Relaxed surfaces of MgSiGa2As4 (Pmn21)

Miller indices refer to the conventional cell with roughly a = 8.1 Å, b = 6.9 Å, c = 6.6 Å. A slab's termination, or an adsorbate's site, needn't be the most stable one. Unless it was free, the lattice is the bulk crystal's, which may come from another functional.

A (110) slab (16 As, 8 Ga, 4 Mg and 4 Si atoms), relaxed in r2SCAN+rVV10:
32
Lattice="6.5892 0 0 0 10.6196 0 0 0 23.8361" pbc="T T F"
As 0.597 2.554 7.024
As 4.131 10.406 7.475
Mg 3.075 2.12 7.551
Ga 6.357 0.503 7.969
As 0.809 6.08 8.292
Si 0.127 3.895 8.886
As 4.31 3.91 8.954
Ga 3.092 5.977 9.009
As 1 9.698 9.491
Si 3.36 9.881 9.599
Ga 0.071 7.508 10.147
As 4.196 7.745 10.162
As 0.885 3.11 10.976
Ga 3.356 2.999 11.061
Mg 0.1 0.651 11.357
As 4.077 0.659 11.394
As 0.782 6.88 12.442
Mg 3.394 6.889 12.479
Ga 0.061 4.54 12.775
As 4.18 4.43 12.861
Ga 3.365 0.031 13.689
As 0.901 10.414 13.674
Si 0.066 8.277 14.237
As 4.294 8.461 14.346
Ga 6.386 1.562 14.827
As 1.015 3.63 14.882
Si 3.421 3.645 14.95
As 4.103 1.459 15.544
Ga 3.062 7.037 15.867
Mg 6.37 5.419 16.285
As 0.837 7.753 16.361
As 3.891 4.986 16.812

A (010) slab (16 As, 8 Ga, 4 Mg and 4 Si atoms), relaxed in r2SCAN+rVV10:
32
Lattice="6.5892 0 0 0 8.0885 0 0 0 25.7973" pbc="T T F"
As 4.016 1.892 6.977
As 4.016 6.197 6.977
Ga 6.233 1.987 7.735
Ga 6.233 6.102 7.735
As 0.997 0 7.969
Si 3.398 0 8.199
Mg 3.424 4.044 8.308
As 0.788 4.044 8.459
Mg 0.089 0 10.489
As 4.062 0 10.487
Si 0.06 4.044 10.733
As 4.289 4.044 10.762
Ga 3.366 2.004 11.747
As 0.899 2.116 11.746
As 0.899 5.973 11.746
Ga 3.366 6.085 11.747
As 4.193 1.928 14.051
Ga 0.071 2.04 14.05
Ga 0.071 6.048 14.05
As 4.193 6.16 14.051
As 0.994 0 15.035
Si 3.355 0 15.064
As 0.767 4.044 15.31
Mg 3.384 4.044 15.308
As 4.083 0 17.338
Mg 0.129 0 17.489
Si 0.103 4.044 17.598
As 4.292 4.044 17.829
Ga 2.939 2.058 18.062
Ga 2.939 6.031 18.062
As 0.722 2.153 18.82
As 0.722 5.936 18.82

A (100) slab (16 As, 8 Ga, 4 Mg and 4 Si atoms), relaxed in r2SCAN+rVV10 with the first 16 atoms held:
32
Lattice="6.5892 0 0 0 6.8813 0 0 0 28.5834" pbc="T T F"
As 0.826 2.298 11.204
Ga 3.286 2.288 11.334
Ga 6.581 4.594 11.291
As 4.12 4.583 11.421
As 4.008 1.022 13.335
Mg 0.009 1.086 13.335
As 0.936 5.564 13.335
Si 3.296 5.649 13.335
As 4.12 4.583 15.249
Ga 3.286 2.288 15.336
Ga 6.581 4.594 15.378
As 0.826 2.298 15.466
Si 0.002 1.232 17.379
As 4.231 1.317 17.379
Mg 3.303 5.795 17.379
As 0.713 5.859 17.379
As 4.052 4.723 6.819
As 0.793 2.25 7.256
Ga 3.132 2.769 7.745
Ga 6.202 4.344 7.736
Mg 3.348 5.717 9.147
Si 0.014 1.269 9.256
As 4.222 1.267 9.303
As 0.729 5.875 9.289
As 0.798 2.303 19.304
Ga 3.268 2.266 19.449
Ga 0.045 4.636 19.419
As 4.147 4.565 19.574
Si 3.011 6.044 20.918
Mg 6.339 0.793 21.134
As 3.825 1.173 21.601
As 0.928 5.429 21.556

A (120) slab (32 As, 16 Ga, 8 Mg and 8 Si atoms), relaxed in r2SCAN+rVV10:
64
Lattice="6.5892 0 0 0 17.5798 0 0 0 28.0453" pbc="T T F"
As 4.09 0.717 7.066
As 0.569 3.486 7.4
Ga 6.296 1.265 7.753
Mg 3.043 2.918 7.811
As 4.044 14.815 8.503
As 1.007 16.989 8.674
Si 3.402 17.027 8.899
Ga 6.257 15.071 9.242
Si 0.113 4.233 9.57
As 4.297 4.23 9.663
As 0.798 6.498 9.664
As 4.065 10.889 10.148
Ga 3.082 6.19 10.321
Mg 3.448 13.386 10.571
As 0.814 13.471 10.726
Ga 6.295 11.281 10.813
Mg 0.111 0.397 10.992
As 4.079 0.366 11.001
As 0.883 2.856 11.322
Ga 3.353 2.696 11.382
Ga 0.055 7.301 11.86
As 4.181 7.552 11.942
As 0.992 9.591 11.943
Si 3.357 9.767 12.052
Si 0.072 14.354 12.825
As 4.296 14.361 12.827
As 0.906 16.532 12.995
Ga 3.375 16.626 12.957
Ga 0.076 3.646 13.482
As 4.194 3.569 13.515
As 0.762 5.996 13.855
Mg 3.368 6.014 13.868
Mg 0.074 10.538 14.177
As 4.057 10.556 14.19
As 0.899 12.983 14.53
Ga 3.371 12.905 14.563
As 4.201 0.02 15.051
Ga 0.08 17.506 15.089
As 1.002 2.191 15.218
Si 3.367 2.198 15.22
Si 0.063 6.785 15.993
As 4.286 6.961 16.102
As 0.886 9 16.103
Ga 3.35 9.251 16.185
As 4.178 13.695 16.723
Ga 0.059 13.856 16.663
As 0.785 16.186 17.045
Mg 3.406 16.155 17.053
Ga 3.001 5.271 17.233
As 4.109 3.081 17.319
Mg 0.153 3.166 17.475
Ga 6.376 10.362 17.724
As 0.77 5.663 17.898
As 4.093 10.053 18.381
As 1.003 12.322 18.382
Si 3.408 12.319 18.475
Ga 2.962 1.481 18.803
Si 0.107 17.105 19.146
As 4.301 17.143 19.372
As 0.75 1.736 19.542
Mg 6.338 13.634 20.234
Ga 3.001 15.287 20.292
As 3.864 13.066 20.645
As 0.796 15.835 20.98

A (230) slab (48 As, 24 Ga, 12 Mg and 12 Si atoms), relaxed in r2SCAN+rVV10:
96
Lattice="6.5892 0 0 0 27.8968 0 0 0 26.3228" pbc="T T F"
As 4.102 7.41 7.038
As 0.831 2.981 7.099
As 0.578 10.208 7.126
As 4.298 0.618 7.251
Mg 3.059 9.698 7.573
Ga 6.322 8.028 7.674
Ga 3.15 2.67 7.763
Si 6.47 1.047 7.868
As 3.781 24.8 8.777
As 0.973 6.379 8.967
Si 3.343 6.499 9.029
As 0.798 13.449 9.035
As 4.132 17.855 9.043
As 0.635 20.643 9.116
As 0.937 27.386 9.138
Ga 0.041 4.133 9.184
As 4.173 4.282 9.188
Si 0.111 11.19 9.208
Ga 3.466 27.147 9.196
As 4.295 11.196 9.277
Mg 6.231 25.094 9.371
Ga 6.363 18.457 9.65
Mg 3.132 20.161 9.557
Ga 3.083 13.223 9.724
As 0.999 16.773 10.893
As 4.059 7.539 11.041
Si 3.361 16.945 11.035
Ga 3.373 23.969 11.024
Mg 0.073 7.563 11.128
As 0.872 10.029 11.107
Ga 0.068 14.494 11.139
As 4.172 0.518 11.204
Ga 0.038 0.618 11.202
Ga 3.338 9.911 11.181
As 4.191 14.736 11.192
Si 0.072 21.564 11.192
As 0.891 23.769 11.207
As 0.773 2.986 11.261
Mg 3.365 2.969 11.288
As 4.286 21.68 11.288
Mg 0.09 17.963 13.022
As 1.014 27.206 13.012
As 4.068 17.997 13.055
As 0.878 20.45 13.108
Ga 3.35 20.376 13.149
As 4.17 25.089 13.088
Si 3.377 27.281 13.096
Si 0.083 4.134 13.227
As 0.876 6.326 13.235
Ga 3.333 6.474 13.151
Ga 0.056 11.038 13.174
As 4.173 10.965 13.215
Ga 0.039 24.941 13.172
As 4.308 4.209 13.31
As 0.773 13.418 13.267
Mg 3.384 13.451 13.301
Mg 0.071 0.549 15.035
As 0.992 9.734 15.035
As 4.068 0.531 15.061
Ga 3.332 2.9 15.121
As 0.877 3 15.119
As 4.186 7.646 15.116
Si 3.367 9.851 15.131
As 0.897 16.678 15.131
Ga 0.044 21.503 15.142
Ga 3.363 16.92 15.184
As 4.167 21.385 15.216
Mg 3.368 23.852 15.195
Ga 0.078 7.446 15.299
Si 0.066 14.469 15.288
As 0.764 23.876 15.281
As 4.294 14.642 15.429
Ga 6.377 18.192 16.599
Ga 3.068 12.958 16.673
Mg 6.426 11.253 16.766
Mg 2.936 6.32 16.951
As 1.001 20.219 17.046
Ga 0.171 4.267 17.127
Si 3.406 20.224 17.115
As 0.878 27.133 17.135
Ga 3.335 27.282 17.139
As 4.232 4.028 17.185
As 3.929 10.772 17.207
As 0.837 13.56 17.28
As 4.093 17.966 17.288
Si 0.048 24.916 17.293
As 4.267 25.035 17.356
As 0.486 6.615 17.546
Si 3.175 2.471 18.455
Ga 6.444 0.848 18.56
Ga 3.028 23.387 18.649
Mg 6.354 21.717 18.75
As 1.004 2.9 19.071
As 4.125 0.537 19.224
As 3.873 21.207 19.196
As 0.808 24.005 19.285

A (210) slab (24 As, 12 Ga, 6 Mg and 6 Si atoms), relaxed in r2SCAN+rVV10:
48
Lattice="6.5892 0 0 0 15.9635 0 0 0 22.6384" pbc="T T F"
As 0.797 13.181 6.784
As 0.913 8.856 6.992
As 0.531 1.171 7.104
As 0.761 4.95 7.181
Mg 3.022 1.002 7.62
Si 2.979 8.982 7.803
Ga 2.88 12.954 7.778
Ga 3.04 5.061 7.869
As 4.251 7.107 8.189
Mg 0.16 11.08 8.17
Ga 0.173 15.002 8.291
Si 0.109 3.038 8.442
Ga 0.179 6.998 8.425
As 4.103 10.918 8.392
As 4.287 3.1 8.473
As 4.226 14.858 8.537
As 1.005 14.848 10.638
As 0.872 3.076 10.677
Mg 3.42 7.056 10.742
As 0.891 10.929 10.719
Si 3.367 14.873 10.735
Ga 3.334 2.954 10.757
As 0.808 7.107 10.803
Ga 3.359 11.005 10.818
As 4.103 0.875 11.836
Ga 0.065 12.941 11.82
Mg 0.125 0.926 11.896
Ga 0.04 5.028 11.881
Si 0.072 9.072 11.903
As 4.185 13.017 11.919
As 4.167 4.906 11.961
As 4.299 9.098 12
As 0.931 9.087 14.101
Ga 3.473 0.984 14.214
As 0.992 4.882 14.166
Si 3.404 4.944 14.197
As 0.808 13.028 14.247
Ga 3.467 8.944 14.347
As 0.956 0.874 14.449
Mg 3.454 12.865 14.468
Ga 6.335 2.921 14.77
Si 6.273 14.963 14.836
Ga 6.175 10.991 14.86
Mg 6.317 6.98 15.018
As 4.056 3.032 15.457
As 3.826 6.811 15.535
As 4.207 15.089 15.646
As 4.091 10.764 15.854
